Relaxed structures from a DFT study of an adlayer of CN on Al-terminated Al3Ti(110)

They can include metastable forms and reference structures, such as a clean host or a free molecule. Learned potentials proposed many of the starting structures, and made any amorphous part.

A slab (Al66C8N8Ti18), relaxed in rev-vdW-DF2 with the first 48 atoms held:
100
Lattice="10.842 0 0 -2.7105 12.9145 0 0 0 25" pbc="T T F"
Al 1.355 2.152 6
Al 4.066 2.152 6
Al 6.776 2.152 6
Al 9.487 2.152 6
Al -1.355 6.457 6
Al 1.355 6.457 6
Al 4.066 6.457 6
Al 6.776 6.457 6
Al -1.355 10.762 6
Al 1.355 10.762 6
Al 4.066 10.762 6
Al 6.776 10.762 6
Al 0 0 7.355
Ti 2.711 0 7.355
Al 5.421 0 7.355
Ti 8.132 0 7.355
Ti 0 4.305 7.355
Al 2.71 4.305 7.355
Ti 5.421 4.305 7.355
Al 8.132 4.305 7.355
Al 0 8.61 7.355
Ti 2.711 8.61 7.355
Al 5.421 8.61 7.355
Ti 8.131 8.61 7.355
Al 1.355 2.152 8.71
Al 4.066 2.152 8.71
Al 6.776 2.152 8.71
Al 9.487 2.152 8.71
Al -1.355 6.457 8.71
Al 1.355 6.457 8.71
Al 4.066 6.457 8.71
Al 6.776 6.457 8.71
Al -1.355 10.762 8.71
Al 1.355 10.762 8.71
Al 4.066 10.762 8.71
Al 6.776 10.762 8.71
Ti 0 0 10.066
Al 2.711 0 10.066
Ti 5.421 0 10.066
Al 8.132 0 10.066
Al 0 4.305 10.066
Ti 2.71 4.305 10.066
Al 5.421 4.305 10.066
Ti 8.132 4.305 10.066
Ti 0 8.61 10.066
Al 2.711 8.61 10.066
Ti 5.421 8.61 10.066
Al 8.131 8.61 10.066
Al 1.336 6.477 11.446
Al 4.036 6.476 11.418
Al 6.776 6.464 11.41
Al 9.479 6.484 11.402
Al -1.327 10.7 11.378
Al 1.359 10.689 11.357
Al 4.083 10.696 11.382
Al 6.809 10.717 11.382
Al 4.068 2.109 11.516
Al 6.774 2.169 11.539
Al 9.459 2.185 11.541
Al 1.3 2.117 11.63
Ti 5.297 4.346 12.719
Al 5.451 8.521 12.714
Ti 2.714 8.584 12.721
Ti 8.157 8.575 12.689
Al 2.581 4.368 12.787
Al 8.008 4.382 12.843
Al 0.02 8.643 12.769
Al 2.736 12.541 12.829
Ti 0.066 12.711 12.753
Ti -0.108 4.474 12.858
Al -2.628 12.579 12.886
Ti 5.463 12.836 12.89
C 6.845 0.819 14.095
C 9.463 0.853 14.133
Al 6.749 10.542 14.087
Al -1.377 6.683 14.192
Al 4.206 10.592 14.17
Al 4.239 1.989 14.299
C 3.886 4.781 14.28
Al 6.76 6.622 14.252
Al 4.203 6.735 14.349
Al 1.396 6.798 14.265
Al -1.33 10.599 14.277
C 2.46 0.838 14.37
Al 1.437 10.709 14.363
Al 0.929 2.661 14.577
C 2.848 9.289 14.691
N 8.091 9.373 14.742
N 6.067 1.501 14.821
N 4.721 3.777 14.761
C 0.095 5.486 14.782
C 8.101 8.002 14.764
N 10.113 1.62 14.891
N 2.813 7.925 14.89
Al 6.574 3.43 14.977
Al 9.133 3.325 15.054
N -0.039 4.172 15.149
N 2.456 1.777 15.253
C -0.213 10.719 15.985
N 0.88 10.874 16.416

A slab (Al66C10N10Ti18), relaxed in rev-vdW-DF2 with the first 48 atoms held:
104
Lattice="10.842 0 0 -2.7105 12.9145 0 0 0 25" pbc="T T F"
Al 1.355 2.152 6
Al 4.066 2.152 6
Al 6.776 2.152 6
Al 9.487 2.152 6
Al -1.355 6.457 6
Al 1.355 6.457 6
Al 4.066 6.457 6
Al 6.776 6.457 6
Al -1.355 10.762 6
Al 1.355 10.762 6
Al 4.066 10.762 6
Al 6.776 10.762 6
Al 0 0 7.355
Ti 2.711 0 7.355
Al 5.421 0 7.355
Ti 8.132 0 7.355
Ti 0 4.305 7.355
Al 2.71 4.305 7.355
Ti 5.421 4.305 7.355
Al 8.132 4.305 7.355
Al 0 8.61 7.355
Ti 2.711 8.61 7.355
Al 5.421 8.61 7.355
Ti 8.131 8.61 7.355
Al 1.355 2.152 8.71
Al 4.066 2.152 8.71
Al 6.776 2.152 8.71
Al 9.487 2.152 8.71
Al -1.355 6.457 8.71
Al 1.355 6.457 8.71
Al 4.066 6.457 8.71
Al 6.776 6.457 8.71
Al -1.355 10.762 8.71
Al 1.355 10.762 8.71
Al 4.066 10.762 8.71
Al 6.776 10.762 8.71
Ti 0 0 10.066
Al 2.711 0 10.066
Ti 5.421 0 10.066
Al 8.132 0 10.066
Al 0 4.305 10.066
Ti 2.71 4.305 10.066
Al 5.421 4.305 10.066
Ti 8.132 4.305 10.066
Ti 0 8.61 10.066
Al 2.711 8.61 10.066
Ti 5.421 8.61 10.066
Al 8.131 8.61 10.066
Al 1.333 6.471 11.432
Al 4.048 6.466 11.408
Al -1.34 10.734 11.358
Al 1.364 10.691 11.39
Al 4.096 10.683 11.411
Al 6.807 10.731 11.395
Al 4.048 2.094 11.485
Al 6.731 2.085 11.473
Al 9.497 2.114 11.471
Al 6.78 6.455 11.51
Al 9.437 6.521 11.476
Al 1.322 2.173 11.641
Al 8.072 3.992 12.707
Al -0.002 8.616 12.728
Ti 2.72 8.555 12.726
Ti 0.053 12.798 12.715
Al 2.561 4.359 12.822
Ti 5.378 4.368 12.767
Al 5.453 8.461 12.793
Ti 8.165 8.71 12.773
Al -2.619 12.754 12.771
Ti -0.134 4.514 12.874
Al 2.727 12.528 12.857
Ti 5.484 12.84 12.867
C 6.721 5.29 13.84
Al -1.121 10.807 14.029
C 6.863 0.799 14.114
Al 6.747 10.75 14.094
C 9.431 0.856 14.155
C 2.379 1.032 14.226
Al 1.218 6.824 14.22
Al 4.17 10.497 14.183
C 3.852 4.617 14.329
Al 4.071 6.601 14.376
Al 9.183 6.81 14.431
Al 0.791 2.756 14.605
Al 1.439 10.763 14.563
N 7.486 5.901 14.71
N 8.29 9.857 14.742
N 4.614 3.576 14.841
C -0.153 5.566 14.754
N 2.693 7.865 14.827
C 2.716 9.248 14.771
N 6.146 1.484 14.862
N 10.037 1.64 14.933
Al 6.509 3.42 14.983
Al 6.582 7.521 15.037
C 8.223 8.511 15.003
Al 4.194 1.739 15.1
Al 9.036 3.314 15.122
N 2.26 1.832 15.233
N -0.189 4.247 15.168
C 1.583 12.147 16.098
N 5.26 6.989 16.273
N 4.303 0.347 16.482
C 4.652 6.582 17.213

A slab (Al66C10N10Ti18), relaxed in rev-vdW-DF2 with the first 48 atoms held:
104
Lattice="10.842 0 0 -2.7105 12.9145 0 0 0 25" pbc="T T F"
Al 1.355 2.152 6
Al 4.066 2.152 6
Al 6.776 2.152 6
Al 9.487 2.152 6
Al -1.355 6.457 6
Al 1.355 6.457 6
Al 4.066 6.457 6
Al 6.776 6.457 6
Al -1.355 10.762 6
Al 1.355 10.762 6
Al 4.066 10.762 6
Al 6.776 10.762 6
Al 0 0 7.355
Ti 2.711 0 7.355
Al 5.421 0 7.355
Ti 8.132 0 7.355
Ti 0 4.305 7.355
Al 2.71 4.305 7.355
Ti 5.421 4.305 7.355
Al 8.132 4.305 7.355
Al 0 8.61 7.355
Ti 2.711 8.61 7.355
Al 5.421 8.61 7.355
Ti 8.131 8.61 7.355
Al 1.355 2.152 8.71
Al 4.066 2.152 8.71
Al 6.776 2.152 8.71
Al 9.487 2.152 8.71
Al -1.355 6.457 8.71
Al 1.355 6.457 8.71
Al 4.066 6.457 8.71
Al 6.776 6.457 8.71
Al -1.355 10.762 8.71
Al 1.355 10.762 8.71
Al 4.066 10.762 8.71
Al 6.776 10.762 8.71
Ti 0 0 10.066
Al 2.711 0 10.066
Ti 5.421 0 10.066
Al 8.132 0 10.066
Al 0 4.305 10.066
Ti 2.71 4.305 10.066
Al 5.421 4.305 10.066
Ti 8.132 4.305 10.066
Ti 0 8.61 10.066
Al 2.711 8.61 10.066
Ti 5.421 8.61 10.066
Al 8.131 8.61 10.066
Al 6.806 10.742 11.324
Al 1.324 6.482 11.442
Al 4.041 6.491 11.438
Al 9.456 6.475 11.449
Al -1.342 10.723 11.426
Al 1.369 10.687 11.378
Al 4.094 10.7 11.393
Al 4.055 2.104 11.504
Al 6.755 2.111 11.478
Al 9.475 2.17 11.541
Al 6.76 6.425 11.507
Al 1.323 2.168 11.624
Ti 5.27 4.267 12.673
Ti 2.7 8.594 12.736
Ti 8.097 8.552 12.683
Al 7.989 4.21 12.765
Al 2.595 4.467 12.847
Al -0.077 8.579 12.761
Al 5.433 8.604 12.768
Al 2.761 12.549 12.813
Ti 0.094 12.74 12.788
Al -2.567 12.775 12.757
Ti -0.107 4.467 12.861
Ti 5.476 12.798 12.93
Al 6.96 10.691 13.948
C 6.848 0.781 14.147
Al 1.338 10.666 14.141
C 9.537 0.731 14.182
Al 4.298 2.049 14.263
C 4.03 4.891 14.264
Al 9.098 6.564 14.307
Al 1.202 6.846 14.312
C 2.535 0.926 14.363
Al 4.202 6.85 14.415
C 8.763 9.56 14.36
Al 4.202 10.645 14.439
Al 0.969 2.697 14.589
N 4.834 3.837 14.701
C 2.653 9.318 14.701
C -0.123 5.475 14.777
N 8.428 8.298 14.824
Al -1.179 11.284 14.761
N 6.081 1.503 14.852
N 10.257 1.494 14.885
Al 9.161 3.103 14.902
N 2.697 7.948 14.89
Al 6.624 3.406 15.089
N -0.128 4.14 15.111
Al 6.625 7.828 15.12
N 2.545 1.893 15.218
C 7.382 5.922 15.636
C 5.849 9.478 16.019
N 7.052 4.94 16.244
N 5.008 10.269 16.296
C -1.569 11.909 16.578
N -1.868 12.315 17.63

A slab (Al66C10N10Ti18), relaxed in rev-vdW-DF2 with the first 48 atoms held:
104
Lattice="10.842 0 0 -2.7105 12.9145 0 0 0 25" pbc="T T F"
Al 1.355 2.152 6
Al 4.066 2.152 6
Al 6.776 2.152 6
Al 9.487 2.152 6
Al -1.355 6.457 6
Al 1.355 6.457 6
Al 4.066 6.457 6
Al 6.776 6.457 6
Al -1.355 10.762 6
Al 1.355 10.762 6
Al 4.066 10.762 6
Al 6.776 10.762 6
Al 0 0 7.355
Ti 2.711 0 7.355
Al 5.421 0 7.355
Ti 8.132 0 7.355
Ti 0 4.305 7.355
Al 2.71 4.305 7.355
Ti 5.421 4.305 7.355
Al 8.132 4.305 7.355
Al 0 8.61 7.355
Ti 2.711 8.61 7.355
Al 5.421 8.61 7.355
Ti 8.131 8.61 7.355
Al 1.355 2.152 8.71
Al 4.066 2.152 8.71
Al 6.776 2.152 8.71
Al 9.487 2.152 8.71
Al -1.355 6.457 8.71
Al 1.355 6.457 8.71
Al 4.066 6.457 8.71
Al 6.776 6.457 8.71
Al -1.355 10.762 8.71
Al 1.355 10.762 8.71
Al 4.066 10.762 8.71
Al 6.776 10.762 8.71
Ti 0 0 10.066
Al 2.711 0 10.066
Ti 5.421 0 10.066
Al 8.132 0 10.066
Al 0 4.305 10.066
Ti 2.71 4.305 10.066
Al 5.421 4.305 10.066
Ti 8.132 4.305 10.066
Ti 0 8.61 10.066
Al 2.711 8.61 10.066
Ti 5.421 8.61 10.066
Al 8.131 8.61 10.066
Al 6.799 10.737 11.343
Al 1.324 6.472 11.439
Al 4.04 6.481 11.437
Al 9.471 6.474 11.426
Al -1.343 10.713 11.4
Al 1.372 10.678 11.387
Al 4.092 10.701 11.373
Al 4.059 2.102 11.503
Al 6.763 2.125 11.488
Al 9.466 2.18 11.541
Al 6.759 6.433 11.521
Al 1.319 2.144 11.607
Ti 5.272 4.269 12.686
Ti 2.736 8.573 12.714
Ti 8.094 8.564 12.655
Al 7.989 4.262 12.795
Ti -0.091 4.436 12.843
Al 2.601 4.415 12.825
Al -0.053 8.642 12.829
Al 5.439 8.647 12.758
Al -2.603 12.733 12.757
Ti 0.086 12.708 12.756
Ti 5.471 12.84 12.839
Al 2.763 12.501 12.859
C 9.515 0.698 14.14
C 6.855 0.811 14.069
Al 6.963 10.659 14.053
Al 9.404 6.698 14.201
C 2.539 0.863 14.343
Al 4.288 2.024 14.266
C 4.008 4.854 14.272
Al 1.239 6.77 14.264
Al 4.127 10.579 14.289
Al 4.162 6.819 14.394
C 8.708 9.45 14.403
Al 0.97 2.611 14.54
Al 1.436 10.864 14.547
Al -1.207 11.149 14.543
C 2.563 9.27 14.629
N 4.818 3.807 14.708
Al 6.689 7.357 14.735
N 6.087 1.487 14.823
C -0.059 5.388 14.777
N 10.246 1.428 14.881
Al 9.164 3.052 14.88
N 2.663 7.906 14.856
N 8.363 8.199 14.877
Al 6.62 3.379 15.1
N -0.106 4.064 15.096
N 2.542 1.82 15.218
C 5.9 10.443 15.766
C 7.088 5.794 15.91
N 4.846 10.49 16.311
C -0.128 11.317 16.29
N 6.92 4.774 16.49
N 1.012 11.288 16.603

A slab (Al66C10N10Ti18), relaxed in rev-vdW-DF2 with the first 48 atoms held:
104
Lattice="10.842 0 0 -2.7105 12.9145 0 0 0 25" pbc="T T F"
Al 1.355 2.152 6
Al 4.066 2.152 6
Al 6.776 2.152 6
Al 9.487 2.152 6
Al -1.355 6.457 6
Al 1.355 6.457 6
Al 4.066 6.457 6
Al 6.776 6.457 6
Al -1.355 10.762 6
Al 1.355 10.762 6
Al 4.066 10.762 6
Al 6.776 10.762 6
Al 0 0 7.355
Ti 2.711 0 7.355
Al 5.421 0 7.355
Ti 8.132 0 7.355
Ti 0 4.305 7.355
Al 2.71 4.305 7.355
Ti 5.421 4.305 7.355
Al 8.132 4.305 7.355
Al 0 8.61 7.355
Ti 2.711 8.61 7.355
Al 5.421 8.61 7.355
Ti 8.131 8.61 7.355
Al 1.355 2.152 8.71
Al 4.066 2.152 8.71
Al 6.776 2.152 8.71
Al 9.487 2.152 8.71
Al -1.355 6.457 8.71
Al 1.355 6.457 8.71
Al 4.066 6.457 8.71
Al 6.776 6.457 8.71
Al -1.355 10.762 8.71
Al 1.355 10.762 8.71
Al 4.066 10.762 8.71
Al 6.776 10.762 8.71
Ti 0 0 10.066
Al 2.711 0 10.066
Ti 5.421 0 10.066
Al 8.132 0 10.066
Al 0 4.305 10.066
Ti 2.71 4.305 10.066
Al 5.421 4.305 10.066
Ti 8.132 4.305 10.066
Ti 0 8.61 10.066
Al 2.711 8.61 10.066
Ti 5.421 8.61 10.066
Al 8.131 8.61 10.066
Al 1.332 6.464 11.422
Al 4.045 6.487 11.429
Al 9.425 6.47 11.442
Al -1.319 10.714 11.424
Al 1.383 10.69 11.368
Al 4.102 10.705 11.394
Al 6.821 10.738 11.358
Al 4.051 2.111 11.51
Al 6.753 2.111 11.484
Al 9.47 2.178 11.538
Al 6.759 6.448 11.519
Al 1.317 2.17 11.627
Ti 5.258 4.285 12.677
Al -0.011 8.48 12.699
Ti 2.718 8.582 12.724
Ti 8.125 8.6 12.723
Al -2.596 12.762 12.736
Al 7.984 4.221 12.764
Al 2.586 4.46 12.847
Al 5.448 8.605 12.765
Al 2.74 12.556 12.826
Ti 0.071 12.734 12.787
Ti -0.116 4.5 12.874
Ti 5.462 12.81 12.931
Al 6.811 10.67 14.03
C 6.836 0.8 14.148
Al 1.277 10.619 14.107
C 9.533 0.742 14.177
C 2.53 0.938 14.347
Al 4.292 2.079 14.271
C 4.021 4.907 14.262
Al 1.265 6.773 14.284
Al 9.135 6.703 14.426
Al 4.22 6.863 14.441
N 8.496 9.831 14.485
Al 4.115 10.666 14.456
Al 0.954 2.716 14.596
N 4.831 3.864 14.718
C 2.607 9.304 14.68
Al -1.201 11.327 14.718
C -0.133 5.498 14.797
N 6.076 1.528 14.854
N 10.247 1.514 14.875
Al 9.149 3.117 14.894
N 2.689 7.94 14.872
C 8.375 8.517 14.852
Al 6.619 3.434 15.087
N -0.149 4.161 15.118
N 2.537 1.908 15.202
Al 6.556 7.842 15.21
C 7.497 5.94 15.639
C 5.722 9.602 15.912
N 7.131 4.955 16.221
N 4.851 10.306 16.334
C -1.612 11.939 16.534
N -1.899 12.351 17.587

A slab (Al66C12N12Ti18), relaxed in rev-vdW-DF2 with the first 48 atoms held:
108
Lattice="10.842 0 0 -2.7105 12.9145 0 0 0 25" pbc="T T F"
Al 1.355 2.152 6
Al 4.066 2.152 6
Al 6.776 2.152 6
Al 9.487 2.152 6
Al -1.355 6.457 6
Al 1.355 6.457 6
Al 4.066 6.457 6
Al 6.776 6.457 6
Al -1.355 10.762 6
Al 1.355 10.762 6
Al 4.066 10.762 6
Al 6.776 10.762 6
Al 0 0 7.355
Ti 2.711 0 7.355
Al 5.421 0 7.355
Ti 8.132 0 7.355
Ti 0 4.305 7.355
Al 2.71 4.305 7.355
Ti 5.421 4.305 7.355
Al 8.132 4.305 7.355
Al 0 8.61 7.355
Ti 2.711 8.61 7.355
Al 5.421 8.61 7.355
Ti 8.131 8.61 7.355
Al 1.355 2.152 8.71
Al 4.066 2.152 8.71
Al 6.776 2.152 8.71
Al 9.487 2.152 8.71
Al -1.355 6.457 8.71
Al 1.355 6.457 8.71
Al 4.066 6.457 8.71
Al 6.776 6.457 8.71
Al -1.355 10.762 8.71
Al 1.355 10.762 8.71
Al 4.066 10.762 8.71
Al 6.776 10.762 8.71
Ti 0 0 10.066
Al 2.711 0 10.066
Ti 5.421 0 10.066
Al 8.132 0 10.066
Al 0 4.305 10.066
Ti 2.71 4.305 10.066
Al 5.421 4.305 10.066
Ti 8.132 4.305 10.066
Ti 0 8.61 10.066
Al 2.711 8.61 10.066
Ti 5.421 8.61 10.066
Al 8.131 8.61 10.066
Al 4.045 6.477 11.418
Al 9.426 6.492 11.442
Al -1.331 10.748 11.41
Al 1.389 10.708 11.392
Al 4.099 10.695 11.383
Al 6.797 10.729 11.391
Al 4.059 2.081 11.478
Al 6.752 2.109 11.457
Al 9.493 2.123 11.462
Al 1.344 6.471 11.479
Al 6.755 6.465 11.517
Al 1.321 2.129 11.58
Al 8.066 4.057 12.708
Al 0.083 8.641 12.708
Ti 8.145 8.689 12.719
Al 2.541 4.204 12.772
Ti 5.381 4.386 12.789
Ti -0.136 4.507 12.845
Al 5.379 8.514 12.823
Ti 2.719 8.58 12.757
Ti 0.077 12.744 12.765
Al 2.757 12.749 12.766
Al -2.563 12.775 12.81
Ti 5.546 12.824 12.812
C 6.697 5.314 13.896
C 6.959 0.687 14.142
C 9.46 0.936 14.085
Al 9.222 6.74 14.241
Al 4.104 10.52 14.159
Al 1.504 10.816 14.209
Al 6.884 10.848 14.215
C 2.32 0.926 14.294
C 3.802 4.408 14.282
Al 3.815 6.435 14.332
N 8.506 9.867 14.449
Al 0.861 2.801 14.662
C 0.01 5.641 14.66
N 7.526 5.923 14.718
Al 1.27 7.159 14.679
N 10.045 1.741 14.844
N 4.615 3.433 14.794
C 8.376 8.545 14.813
N 6.232 1.403 14.864
Al 6.523 3.326 14.932
Al 4.223 1.579 15.04
Al 6.716 7.588 15.021
Al -1.053 11.161 14.985
Al 9.074 3.427 15.116
N -0.116 4.325 15.114
N 2.255 1.749 15.276
C 5.71 10.421 15.837
C 0.511 8.704 15.866
C 1.69 12.029 15.892
N 0.013 9.77 15.989
C 5.189 7.096 16.163
N 4.583 10.355 16.206
N 4.388 0.183 16.4
N 4.152 6.615 16.461
C -1.96 12.108 16.451
N -2.634 12.66 17.227

A slab (Al66C12N12Ti18), relaxed in rev-vdW-DF2 with the first 48 atoms held:
108
Lattice="10.842 0 0 -2.7105 12.9145 0 0 0 25" pbc="T T F"
Al 1.355 2.152 6
Al 4.066 2.152 6
Al 6.776 2.152 6
Al 9.487 2.152 6
Al -1.355 6.457 6
Al 1.355 6.457 6
Al 4.066 6.457 6
Al 6.776 6.457 6
Al -1.355 10.762 6
Al 1.355 10.762 6
Al 4.066 10.762 6
Al 6.776 10.762 6
Al 0 0 7.355
Ti 2.711 0 7.355
Al 5.421 0 7.355
Ti 8.132 0 7.355
Ti 0 4.305 7.355
Al 2.71 4.305 7.355
Ti 5.421 4.305 7.355
Al 8.132 4.305 7.355
Al 0 8.61 7.355
Ti 2.711 8.61 7.355
Al 5.421 8.61 7.355
Ti 8.131 8.61 7.355
Al 1.355 2.152 8.71
Al 4.066 2.152 8.71
Al 6.776 2.152 8.71
Al 9.487 2.152 8.71
Al -1.355 6.457 8.71
Al 1.355 6.457 8.71
Al 4.066 6.457 8.71
Al 6.776 6.457 8.71
Al -1.355 10.762 8.71
Al 1.355 10.762 8.71
Al 4.066 10.762 8.71
Al 6.776 10.762 8.71
Ti 0 0 10.066
Al 2.711 0 10.066
Ti 5.421 0 10.066
Al 8.132 0 10.066
Al 0 4.305 10.066
Ti 2.71 4.305 10.066
Al 5.421 4.305 10.066
Ti 8.132 4.305 10.066
Ti 0 8.61 10.066
Al 2.711 8.61 10.066
Ti 5.421 8.61 10.066
Al 8.131 8.61 10.066
Al 1.338 6.451 11.423
Al 4.051 6.459 11.406
Al -1.33 10.743 11.412
Al 1.387 10.687 11.415
Al 4.109 10.678 11.402
Al 6.798 10.722 11.379
Al 4.059 2.096 11.484
Al 6.739 2.095 11.473
Al 9.496 2.119 11.47
Al 6.773 6.455 11.499
Al 9.443 6.484 11.451
Al 1.336 2.173 11.648
Al 8.082 4.015 12.717
Ti 2.757 8.524 12.722
Al 0.023 8.578 12.711
Ti 8.145 8.664 12.717
Al -2.614 12.794 12.741
Ti 0.067 12.764 12.719
Al 2.578 4.362 12.832
Ti 5.39 4.391 12.783
Al 5.44 8.467 12.824
Ti 5.487 12.819 12.808
Ti -0.118 4.486 12.869
Al 2.748 12.547 12.86
C 6.725 5.344 13.857
C 6.895 0.809 14.074
C 9.415 0.805 14.138
Al 6.899 10.777 14.109
C 2.447 1.015 14.218
Al 1.174 6.802 14.207
C 3.872 4.63 14.325
Al 4.089 10.532 14.265
Al 9.242 6.784 14.365
N 8.592 9.871 14.403
Al 0.798 2.693 14.61
Al 4.026 6.612 14.581
C 2.514 9.249 14.649
Al 1.388 10.852 14.562
N 7.489 6.014 14.675
Al -1.194 11.402 14.668
N 6.193 1.511 14.825
N 4.639 3.596 14.848
C -0.148 5.501 14.755
N 2.61 7.877 14.824
N 10.024 1.595 14.909
C 8.422 8.586 14.851
Al 6.531 3.452 14.986
Al 4.24 1.772 15.147
Al 9.049 3.267 15.141
Al 6.726 7.705 15.079
N 2.314 1.838 15.208
N -0.173 4.189 15.166
C 5.847 10.346 15.799
C 1.652 12.197 16.141
N 4.772 10.422 16.302
C 5.384 7.094 16.393
C -1.784 12.031 16.437
N 4.383 0.401 16.512
N 4.436 6.478 16.73
N -2.231 12.408 17.447

A slab (Al66C14N14Ti18), relaxed in rev-vdW-DF2 with the first 48 atoms held:
112
Lattice="10.842 0 0 -2.7105 12.9145 0 0 0 25" pbc="T T F"
Al 1.355 2.152 6
Al 4.066 2.152 6
Al 6.776 2.152 6
Al 9.487 2.152 6
Al -1.355 6.457 6
Al 1.355 6.457 6
Al 4.066 6.457 6
Al 6.776 6.457 6
Al -1.355 10.762 6
Al 1.355 10.762 6
Al 4.066 10.762 6
Al 6.776 10.762 6
Al 0 0 7.355
Ti 2.711 0 7.355
Al 5.421 0 7.355
Ti 8.132 0 7.355
Ti 0 4.305 7.355
Al 2.71 4.305 7.355
Ti 5.421 4.305 7.355
Al 8.132 4.305 7.355
Al 0 8.61 7.355
Ti 2.711 8.61 7.355
Al 5.421 8.61 7.355
Ti 8.131 8.61 7.355
Al 1.355 2.152 8.71
Al 4.066 2.152 8.71
Al 6.776 2.152 8.71
Al 9.487 2.152 8.71
Al -1.355 6.457 8.71
Al 1.355 6.457 8.71
Al 4.066 6.457 8.71
Al 6.776 6.457 8.71
Al -1.355 10.762 8.71
Al 1.355 10.762 8.71
Al 4.066 10.762 8.71
Al 6.776 10.762 8.71
Ti 0 0 10.066
Al 2.711 0 10.066
Ti 5.421 0 10.066
Al 8.132 0 10.066
Al 0 4.305 10.066
Ti 2.71 4.305 10.066
Al 5.421 4.305 10.066
Ti 8.132 4.305 10.066
Ti 0 8.61 10.066
Al 2.711 8.61 10.066
Ti 5.421 8.61 10.066
Al 8.131 8.61 10.066
Al 9.48 2.145 11.326
Al 4.054 2.163 11.325
Al 6.788 2.128 11.423
Al 1.374 2.168 11.412
Al 4.024 6.441 11.377
Al 9.438 6.418 11.363
Al 1.404 10.814 11.374
Al 4.166 10.789 11.391
Al 6.906 10.796 11.445
Al 6.751 6.423 11.491
Al 1.312 6.501 11.509
Al -1.286 10.778 11.496
Al -0.008 0.155 12.72
Al 5.618 8.591 12.713
Ti 2.696 0.074 12.754
Al 5.409 0.178 12.776
Ti -0.094 4.216 12.772
Ti 5.329 4.218 12.772
Al 2.578 4.308 12.849
Ti 8.332 8.514 12.803
Ti 5.364 12.808 12.777
Al 7.994 4.275 12.872
Ti 2.962 8.691 12.948
Al 0.158 8.759 12.936
C 4.097 11.532 13.552
Al 9.426 2.05 14.029
Al 4.039 2.116 14.025
C 1.007 5.556 13.973
C 6.369 5.566 14.001
N 3.172 10.667 14.118
Al 1.306 11.096 14.136
C -1.146 12.059 14.065
Al 7.134 10.931 14.198
C 4.622 8.159 14.428
C -1.158 8.28 14.433
Al 1.471 2.05 14.467
Al 6.88 2.119 14.478
N 5.227 5.112 14.499
N -0.157 5.158 14.473
N 8.605 7.357 14.628
Al 1.519 7.343 14.693
N 3.399 7.425 14.706
Al 6.705 7.412 14.724
N -1.954 11.402 14.849
Al 4.577 9.977 15.121
Al -0.946 9.934 15.379
Al 9.335 5.884 15.492
Al 3.959 5.859 15.602
C 5.037 1.641 15.726
C 10.457 1.689 15.724
C 2.289 3.549 15.678
C 7.661 3.58 15.785
C 0.923 10.805 16.134
C 6.236 11.008 16.095
N 6.033 1.242 16.235
N 2.841 4.478 16.172
N 8.271 4.513 16.187
N 0.612 1.348 16.273
N 0.934 7.165 16.582
N 6.288 7.184 16.709
N 5.265 10.728 16.744
C -0.124 6.685 16.763
C 5.29 6.604 16.93
N 0.104 10.422 16.926

A slab (Al66C14N14Ti18), relaxed in rev-vdW-DF2 with the first 48 atoms held:
112
Lattice="10.842 0 0 -2.7105 12.9145 0 0 0 25" pbc="T T F"
Al 1.355 2.152 6
Al 4.066 2.152 6
Al 6.776 2.152 6
Al 9.487 2.152 6
Al -1.355 6.457 6
Al 1.355 6.457 6
Al 4.066 6.457 6
Al 6.776 6.457 6
Al -1.355 10.762 6
Al 1.355 10.762 6
Al 4.066 10.762 6
Al 6.776 10.762 6
Al 0 0 7.355
Ti 2.711 0 7.355
Al 5.421 0 7.355
Ti 8.132 0 7.355
Ti 0 4.305 7.355
Al 2.71 4.305 7.355
Ti 5.421 4.305 7.355
Al 8.132 4.305 7.355
Al 0 8.61 7.355
Ti 2.711 8.61 7.355
Al 5.421 8.61 7.355
Ti 8.131 8.61 7.355
Al 1.355 2.152 8.71
Al 4.066 2.152 8.71
Al 6.776 2.152 8.71
Al 9.487 2.152 8.71
Al -1.355 6.457 8.71
Al 1.355 6.457 8.71
Al 4.066 6.457 8.71
Al 6.776 6.457 8.71
Al -1.355 10.762 8.71
Al 1.355 10.762 8.71
Al 4.066 10.762 8.71
Al 6.776 10.762 8.71
Ti 0 0 10.066
Al 2.711 0 10.066
Ti 5.421 0 10.066
Al 8.132 0 10.066
Al 0 4.305 10.066
Ti 2.71 4.305 10.066
Al 5.421 4.305 10.066
Ti 8.132 4.305 10.066
Ti 0 8.61 10.066
Al 2.711 8.61 10.066
Ti 5.421 8.61 10.066
Al 8.131 8.61 10.066
Al 1.381 2.194 11.345
Al 6.806 2.22 11.343
Al -1.286 6.418 11.328
Al 1.419 6.429 11.272
Al 6.834 6.417 11.327
Al 4.062 2.202 11.376
Al 9.482 2.218 11.382
Al 4.142 6.402 11.372
Al 1.342 10.8 11.451
Al 6.768 10.787 11.466
Al -1.332 10.754 11.634
Al 4.099 10.775 11.699
Ti 8.175 0.148 12.737
Ti 3.038 8.481 12.734
Al 0.413 8.584 12.717
Ti 2.743 0.129 12.759
Al 0.052 0.17 12.829
Al 5.494 0.206 12.81
Ti -0.021 4.457 12.847
Al 5.853 8.562 12.767
Al 2.757 4.202 12.875
Al 8.168 4.305 12.884
Ti 5.403 4.463 12.874
Ti 8.499 8.377 12.855
C 9.391 6.064 13.383
C 3.938 5.985 13.451
Al 1.698 6.315 13.865
Al 1.333 2.284 14.1
Al 6.768 2.299 14.097
Al 7.055 6.359 14.11
C 3.825 9.91 14.056
Al 4.032 2.204 14.196
Al 9.449 2.237 14.17
N -0.308 6.007 14.185
N -0.723 8.689 14.245
N 4.55 8.713 14.164
C -1.573 9.762 14.241
C 6.628 12.377 14.181
C 1.27 12.504 14.199
N 5.134 5.892 14.36
Al 1.863 10.108 14.511
Al 7.32 9.89 14.675
N 7.561 11.771 14.838
N 2.24 11.94 14.846
Al 4.169 11.785 15.046
Al -1.349 11.758 15.067
Al 4.187 7.221 15.206
Al -0.27 7.334 15.53
C 1.767 7.117 15.812
C 1.277 1.351 15.886
C 6.814 1.381 15.895
C 7.95 6.678 15.907
C 9.463 2.885 16.029
C 4.014 2.799 16.07
N 0.893 9.971 16.205
N 6.218 9.793 16.283
C 5.311 10.547 16.274
C -0.048 10.686 16.26
N 1.211 0.309 16.428
N 6.826 0.329 16.422
N 8.933 7.018 16.468
N 2.811 7.285 16.473
N 9.478 3.495 17.026
N 3.993 3.387 17.079
